Relaxed surfaces of VAsO5 (P1)

Miller indices refer to the conventional cell with roughly a = 5.1 Å, b = 4.9 Å, c = 8.8 Å, alpha = 96.2°, beta = 79.1°, gamma = 105.4°. A slab's termination, or an adsorbate's site, needn't be the most stable one. Unless it was free, the lattice is the bulk crystal's, which may come from another functional.

A (001) slab (4 As, 20 O and 4 V atoms), relaxed in r2SCAN with the first 11 atoms held:
28
Lattice="4.9353 0 0 -1.349 4.9431 0 0 0 30.5888" pbc="T T F"
V 1.073 4.537 12.738
O 0.571 3.064 12.949
O 2.699 4.669 13.531
O 1.63 0.562 14.068
As -0.002 0.741 14.659
O -1.154 4.3 15.93
O 1.568 2.803 16.377
V 3.019 3.459 17.177
O 1.268 3.767 17.39
O 3.945 2.021 17.718
O 3.316 4.541 18.657
O -0.308 2.702 7.351
O 2.458 1.176 7.894
V 4.007 1.967 8.577
O 2.15 2.297 8.573
O 0.03 0.489 9.075
O -0.742 3.001 10.117
As 3.619 4.536 10.518
O 2.031 4.503 11.047
O 1.075 0.341 11.595
As 3.996 1.066 19.136
O 2.464 0.879 19.746
O 0.114 1.859 20.188
V 1.437 1.338 21.371
O 2.868 2.371 21.84
O -0.172 4.655 21.831
O 0.44 2.151 22.744
As 4.024 3.209 22.876

A (011) slab (6 As, 30 O and 6 V atoms), relaxed in r2SCAN with the first 14 atoms held:
42
Lattice="5.1239 0 0 -2.163 10.1451 0 0 0 25.8945" pbc="T T F"
O -0.031 1.16 11.34
O 3.591 4.414 11.478
O -0.525 5.296 11.976
O 3.028 8.544 12.078
As 0.715 1.536 12.885
O 0.643 9.615 12.984
V 3.841 4.274 13.236
O 4.452 2.711 13.401
O 1.603 7.039 13.498
V 1.931 8.979 13.618
O 0.113 0.234 13.879
O 2.21 4.466 13.958
O -0.317 5.238 14.497
As 1.283 5.796 14.555
O -0.114 6.77 7.238
O 0.931 7.618 7.574
O 2.94 3.999 7.978
O 1.405 1.474 8.114
As 2.516 2.669 8.749
O 3.964 1.655 8.995
V 0.161 6.772 9.023
O 0.792 5.381 9.386
O -1.726 9.546 9.512
V 0.361 1.176 9.595
O -1.478 6.942 9.911
O 1.665 2.478 10.244
O 1.107 8.05 10.157
As 2.733 8.232 10.454
O 1.646 8.866 15.48
O 3.738 2.871 16.036
O 1.753 5.955 16.171
O -0.147 3.224 16.659
As 2.548 9.208 16.927
O -0.618 6.714 17.378
O 3.85 0.577 17.571
V 3.829 2.303 17.712
V 0.916 6.487 17.683
O 1.678 8.046 18.012
O 2.289 2.858 18.346
O 1.101 5.23 18.904
O -0.228 2.754 19.147
As 1.245 3.573 19.602

A (101) slab (6 As, 30 O and 6 V atoms), relaxed in r2SCAN with the first 14 atoms held:
42
Lattice="4.9353 0 0 -0.3911 9.3248 0 0 0 27.2326" pbc="T T F"
O 1.529 8.428 11.866
As 0.033 1.921 12.343
O 3.388 1.414 12.441
O -0.032 3.615 12.679
O 2.526 5.151 12.904
V 2.031 9.174 13.153
O 1.086 1.229 13.43
O 3.657 8.488 13.572
V 3.976 4.654 13.811
O -0.196 6.124 14.126
O 2.226 4.571 14.176
O 1.239 8.302 14.548
As 4.542 7.821 14.935
O 4.274 3.684 15.367
O 2.996 6.392 7.11
As 0.986 9.317 7.235
O 4.331 8.739 7.498
O 1.183 1.64 8.088
O 3.737 3.04 8.243
V 3.355 7.303 8.331
O 1.976 8.555 8.451
O 0.052 6.754 8.999
V 0.364 2.675 9.165
O 1.021 4.212 9.314
O 3.475 2.579 9.501
O 2.582 6.397 9.81
As 0.979 5.941 10.208
O 0.684 1.848 10.782
O 0.588 0.923 16.367
O 1.225 6.384 16.911
O 2.098 3.195 17.041
As 3.674 3.734 16.961
O 3.666 5.389 17.388
V 1.131 1.606 17.675
O 1.044 7.473 17.654
O 2.74 0.833 18.027
O 4.718 2.969 18.009
V 2.502 6.442 18.347
O 3.417 7.851 18.887
O 0.344 0.719 19.061
As 3.629 0.236 19.438
O 1.923 5.634 19.559

A (101) slab (6 As, 30 O and 6 V atoms), relaxed in r2SCAN with the first 14 atoms held:
42
Lattice="4.9353 0 0 -0.3911 9.3248 0 0 0 27.2326" pbc="T T F"
O 1.529 8.428 11.866
As 0.033 1.921 12.343
O 3.388 1.414 12.441
O -0.032 3.615 12.679
O 2.526 5.151 12.904
V 2.031 9.174 13.153
O 1.086 1.229 13.43
O 3.657 8.488 13.572
V 3.976 4.654 13.811
O -0.196 6.124 14.126
O 2.226 4.571 14.176
O 1.239 8.302 14.548
As 4.542 7.821 14.935
O 4.274 3.684 15.367
O 2.869 6.681 7.082
As 1.327 0.053 7.402
O 4.251 8.953 7.803
O 1.225 1.78 8.061
O 3.748 3.152 8.293
V 3.293 7.409 8.404
O 1.922 8.705 8.658
O -0.017 6.681 8.882
V 0.376 2.738 9.198
O 1.029 4.254 9.414
O 3.482 2.651 9.531
O 2.5 6.463 9.81
As 0.881 6.035 10.214
O 0.68 1.839 10.78
O 0.583 0.924 16.359
O 1.232 6.393 16.901
O 2.098 3.19 17.039
As 3.673 3.731 16.963
O 3.664 5.385 17.391
V 1.129 1.601 17.669
O 1.042 7.476 17.652
O 2.737 0.822 18.016
O 4.717 2.963 18.008
V 2.497 6.441 18.346
O 3.409 7.846 18.903
O 0.342 0.71 19.052
As 3.625 0.236 19.433
O 1.909 5.626 19.549

A (100) slab (12 As, 60 O and 12 V atoms), relaxed in r2SCAN with the first 30 atoms held:
84
Lattice="8.8249 0 0 -1.0714 9.8122 0 0 0 29.1823" pbc="T T F"
O 3.502 0.415 12.154
O 2.967 5.321 12.154
O 4.429 2.907 13.148
O 3.894 7.814 13.148
V 3.694 1.368 13.662
V 3.159 6.274 13.662
O 3.244 3.08 13.93
O 2.709 7.986 13.93
O 7.638 4.261 13.977
O 7.103 9.167 13.977
O 2.096 0.894 14.482
O 1.561 5.8 14.482
O 4.86 0.728 14.699
O 4.324 5.634 14.699
O 7.033 2.054 15.463
V 7.656 3.758 15.464
O 6.497 6.96 15.463
V 7.12 8.664 15.464
O 0.632 2.983 15.675
O 0.096 7.889 15.675
As 1.284 1.464 15.857
As 0.748 6.37 15.857
O 6.106 4.385 16.197
O 5.57 9.291 16.197
As 5.856 1.035 16.276
As 5.32 5.941 16.276
O 0.247 0.292 16.422
O -0.289 5.198 16.422
O 2.538 1.667 17.028
O 2.002 6.573 17.028
O 4.285 3.662 7.175
O 4.088 5.017 7.321
O 4.593 0.042 7.382
V 4.622 0.449 8.89
V 4 4.204 8.915
O 5.532 2.058 9.026
O -0.183 3.001 9.142
O -0.742 7.911 9.078
O 4.182 2.353 9.407
O 1.893 9.698 9.547
O 2.416 4.563 9.609
O 4.735 9.282 9.74
O 5.216 4.792 9.871
O 7.939 0.853 10.58
V -0.259 2.523 10.627
V -0.741 7.486 10.577
O 7.547 5.745 10.666
O 1.114 6.701 10.788
As 2.215 0.295 10.999
O 1.54 1.816 10.994
As 1.649 5.16 11.048
O 7.001 3.221 11.313
O 6.513 8.063 11.264
As 5.642 9.589 11.291
As 6.34 4.809 11.482
O 0.135 8.896 11.531
O 0.616 4.008 11.625
O 3.205 4.195 17.477
O 2.695 9.12 17.61
V 2.741 2.699 18.505
V 2.168 7.584 18.513
O 2.784 4.539 18.736
O 7.308 0.911 18.803
O 1.998 9.402 18.762
O 6.726 5.799 18.857
O 4.109 2.198 19.319
O 0.703 7.239 19.402
O 3.499 7.151 19.408
O 1.349 2.471 19.479
V 7.424 0.417 20.293
V 6.843 5.303 20.345
O -0.804 9.305 20.324
O 6.06 3.627 20.447
O -0.35 4.387 20.376
O 5.591 8.523 20.38
As -0.031 7.907 20.882
O 5.787 0.998 21.068
As 4.928 2.479 21.057
As 0.545 3.075 21.052
O 5.216 5.941 21.124
As 4.431 7.47 21.091
O 8.209 1.798 21.223
O 7.663 6.71 21.296
O 1.171 8.163 21.943
